Relaxed crystal structures

GaOF (Pnma), relaxed in r2SCAN+rVV10:
{"group": "Pnma", "cell": {"a": 9.163, "b": 3.044, "c": 4.823}, "sites": [["Ga", "4c", 0.1596, 0.25, 0.9776], ["O", "4c", 0.7775, 0.25, 0.2094], ["F", "4c", 0.9643, 0.25, 0.8103]]}

Ga3BO6 (Pnma), relaxed in r2SCAN+rVV10:
{"group": "Pbnm", "cell": {"a": 4.401, "b": 9.862, "c": 8.397}, "sites": [["Ga", "8d", 0.9773, 0.6284, 0.4353], ["Ga", "4c", 0.975, 0.9137, 0.25], ["B", "4c", 0.4084, 0.7155, 0.25], ["O", "4c", 0.7343, 0.7176, 0.25], ["O", "4c", 0.2704, 0.5785, 0.25], ["O", "8d", 0.2544, 0.7859, 0.1102], ["O", "8d", 0.7339, 0.9644, 0.0802]]}

Ga7AlO12 (R-3), relaxed in r2SCAN+rVV10:
{"group": "R-3", "cell": {"a": 9.896, "c": 13.352}, "sites": [["Al", "6c", 0, 0, 0.3509], ["Ga", "6c", 0, 0, 0.1433], ["Ga", "18f", 0.4996, -0.0017, 0.3548], ["Ga", "18f", 0.4974, -0.0024, 0.1437], ["O", "18f", 0.8493, -0.0023, 0.2521], ["O", "18f", 0.3485, 0.0003, 0.2486], ["O", "18f", 0.8494, 0.5016, 0.25], ["O", "18f", 0.3476, 0.5056, 0.2519]]}

BeGa2O4 (Pnma), relaxed in r2SCAN+rVV10:
{"group": "Pnma", "cell": {"a": 9.726, "b": 5.682, "c": 4.539}, "sites": [["Ga", "4a", 0, 0, 0], ["Ga", "4c", 0.2751, 0.25, 0.9901], ["Be", "4c", 0.0938, 0.25, 0.4322], ["O", "4c", 0.0918, 0.25, 0.7783], ["O", "4c", 0.4376, 0.25, 0.2328], ["O", "8d", 0.1632, 0.0221, 0.2618]]}

Ga5AlO9 (P-3), relaxed in r2SCAN+rVV10:
{"group": "P-3", "cell": {"a": 4.937, "c": 13.346}, "sites": [["Al", "2d", "1/3", "2/3", 0.0165], ["Ga", "2c", 0, 0, 0.1398], ["Ga", "2c", 0, 0, 0.3533], ["Ga", "2d", "1/3", "2/3", 0.3098], ["Ga", "2d", "1/3", "2/3", 0.8125], ["Ga", "2d", "1/3", "2/3", 0.5216], ["O", "6g", 0.3665, 0.3432, 0.0792], ["O", "6g", 0.3027, -0.0002, 0.2476], ["O", "6g", 0.0293, 0.6664, 0.4158]]}

Ga11AlO18 (P3), relaxed in r2SCAN:
{"group": "P3", "cell": {"a": 4.966, "c": 13.408}, "sites": [["Al", "1b", "1/3", "2/3", 0.0183], ["Ga", "1b", "1/3", "2/3", 0.3098], ["Ga", "1b", "1/3", "2/3", 0.5214], ["Ga", "1b", "1/3", "2/3", 0.8114], ["Ga", "1a", 0, 0, 0.142], ["Ga", "1a", 0, 0, 0.3541], ["Ga", "1a", 0, 0, 0.6455], ["Ga", "1a", 0, 0, 0.8578], ["Ga", "1c", "2/3", "1/3", 0.9798], ["Ga", "1c", "2/3", "1/3", 0.6889], ["Ga", "1c", "2/3", "1/3", 0.4777], ["Ga", "1c", "2/3", "1/3", 0.1875], ["O", "3d", 0.3627, 0.3454, 0.0822], ["O", "3d", 0.3038, 0.0013, 0.2492], ["O", "3d", 0.0298, 0.6668, 0.4165], ["O", "3d", 0.6334, 0.6689, 0.9198], ["O", "3d", 0.6973, 0.0014, 0.7518], ["O", "3d", 0.9708, 0.3337, 0.5841]]}

Ga11AlO18 (P3), relaxed in r2SCAN+rVV10:
{"group": "P3", "cell": {"a": 4.957, "c": 13.368}, "sites": [["Al", "1b", "1/3", "2/3", 0.0184], ["Ga", "1b", "1/3", "2/3", 0.3097], ["Ga", "1b", "1/3", "2/3", 0.5215], ["Ga", "1b", "1/3", "2/3", 0.8113], ["Ga", "1a", 0, 0, 0.1419], ["Ga", "1a", 0, 0, 0.3542], ["Ga", "1a", 0, 0, 0.6454], ["Ga", "1a", 0, 0, 0.8579], ["Ga", "1c", "2/3", "1/3", 0.9797], ["Ga", "1c", "2/3", "1/3", 0.689], ["Ga", "1c", "2/3", "1/3", 0.4776], ["Ga", "1c", "2/3", "1/3", 0.1876], ["O", "3d", 0.3627, 0.3454, 0.0822], ["O", "3d", 0.3037, 0.0014, 0.2492], ["O", "3d", 0.0299, 0.6669, 0.4165], ["O", "3d", 0.6334, 0.6689, 0.9198], ["O", "3d", 0.6974, 0.0015, 0.7518], ["O", "3d", 0.9707, 0.3337, 0.5841]]}

Ga11AlO18 (Cm), relaxed in r2SCAN+rVV10:
{"group": "Cm", "cell": {"a": 12.163, "b": 9.059, "c": 5.783, "beta": 103.89}, "sites": [["Al", "2a", 0.3408, 0, 0.1803], ["Ga", "4b", 0.3411, 0.3319, 0.1874], ["Ga", "2a", 0.6598, 0, 0.8135], ["Ga", "4b", 0.659, 0.3334, 0.8149], ["Ga", "2a", 0.0923, 0, 0.2943], ["Ga", "4b", 0.0894, 0.3345, 0.2938], ["Ga", "2a", 0.9088, 0, 0.7052], ["Ga", "4b", 0.9079, 0.3349, 0.7023], ["O", "2a", 0.1653, 0, 0.6097], ["O", "4b", 0.167, 0.3329, 0.6075], ["O", "2a", 0.8336, 0, 0.391], ["O", "4b", 0.8361, 0.3399, 0.3856], ["O", "2a", 0.1768, 0, 0.0662], ["O", "4b", 0.1731, 0.3327, 0.0627], ["O", "2a", 0.8271, 0, 0.9384], ["O", "4b", 0.828, 0.3387, 0.9401], ["O", "2a", 0.4979, 0, 0.7561], ["O", "4b", 0.4958, 0.3324, 0.7544], ["O", "2a", 0.4996, 0, 0.2419], ["O", "4b", 0.5035, 0.3338, 0.2435]]}
